Relaxed structures from a DFT study of the aqueous cleavage of the Si-Si bond of Si(SiH3)3-SiH3 (a cluster model of silicon) by HF; 3 further explicit waters

They can include metastable forms and fragments. Learned potentials proposed many of the starting structures.

The reactants' complex (1 F, 19 H, 3 O and 5 Si atoms, singlet), relaxed in B3LYP-D4 in a continuum of water:
28
pbc="F F F"
Si -1.308 -2.211 0.183
Si -0.818 -0.384 1.57
Si 1.319 0.525 1.233
Si -0.964 -1.1 3.799
Si -2.418 1.293 1.215
F 3.367 0.143 -2.343
O 1.812 2.401 -2.907
O -0.378 0.762 -2.575
O 1.372 -1.123 -1.855
H -0.199 -3.2 0.19
H -2.531 -2.883 0.701
H -1.574 -1.787 -1.215
H 2.355 -0.539 1.212
H 1.62 1.445 2.364
H 1.391 1.304 -0.026
H 0.032 -2.171 4.073
H -0.702 0.031 4.727
H -2.32 -1.64 4.085
H -2.357 1.762 -0.197
H -2.17 2.458 2.104
H -3.79 0.782 1.477
H 2.545 -0.433 -2.141
H 2.478 1.698 -2.765
H 1.964 2.712 -3.813
H 0.318 1.451 -2.713
H -0.938 1.101 -1.86
H 0.631 -0.496 -2.1
H 1.262 -1.902 -2.421

The products' complex (1 F, 19 H, 3 O and 5 Si atoms, singlet), relaxed in B3LYP-D4 in a continuum of water:
28
pbc="F F F"
Si -0.404 -0.901 -2.367
Si 0.644 -0.716 -0.273
Si -0.725 0.079 1.467
Si 2.752 0.327 -0.342
Si 2.511 -2.267 3.044
F 0.982 -2.298 0.164
O -2.414 2.733 -1.347
O -4.245 0.681 -1.018
O 0.122 1.829 -0.983
H 0.351 -0.157 -3.408
H -1.794 -0.379 -2.327
H -0.468 -2.331 -2.783
H -0.07 1.201 2.188
H -2.036 0.553 0.955
H -0.982 -1.014 2.444
H 3.83 -0.683 -0.167
H 2.964 1.009 -1.646
H 2.883 1.337 0.74
H 3.406 -2.909 2.052
H 3.209 -2.186 4.352
H 1.269 -3.06 3.2
H 2.176 -0.892 2.599
H -2.647 3.421 -0.706
H -3.083 2.019 -1.212
H -4.074 0.312 -0.137
H -3.95 -0.015 -1.627
H 0.599 2.155 -1.76
H -0.809 2.15 -1.105

An intermediate (1 F, 19 H, 3 O and 5 Si atoms, singlet), relaxed in B3LYP-D4 in a continuum of water:
28
pbc="F F F"
Si 1.387 2.795 2.151
Si -0.401 1.776 1.031
Si -1.103 -0.348 1.725
Si -1.079 2.591 -1.059
Si 1.445 0.53 -0.293
F -1.669 2.656 1.938
O 1.209 -3.35 0.065
O -1.101 -1.348 -2.605
O -0.976 -3.433 -1.193
H 2.369 1.778 2.629
H 1.005 3.613 3.34
H 2.13 3.705 1.232
H -0.045 -1.011 2.54
H -1.362 -1.236 0.557
H -2.346 -0.361 2.553
H -1.69 1.494 -1.865
H -2.086 3.693 -1.015
H 0.081 3.102 -1.845
H 1.082 0.02 -1.669
H 1.998 -0.721 0.351
H 2.703 1.3 -0.59
H 1.539 -2.432 0.125
H 1.91 -3.844 -0.391
H -1.69 -3.414 -0.53
H -1.861 -0.788 -2.373
H -1.059 -2.56 -1.768
H -0.321 -0.809 -2.367
H -0.068 -3.397 -0.675
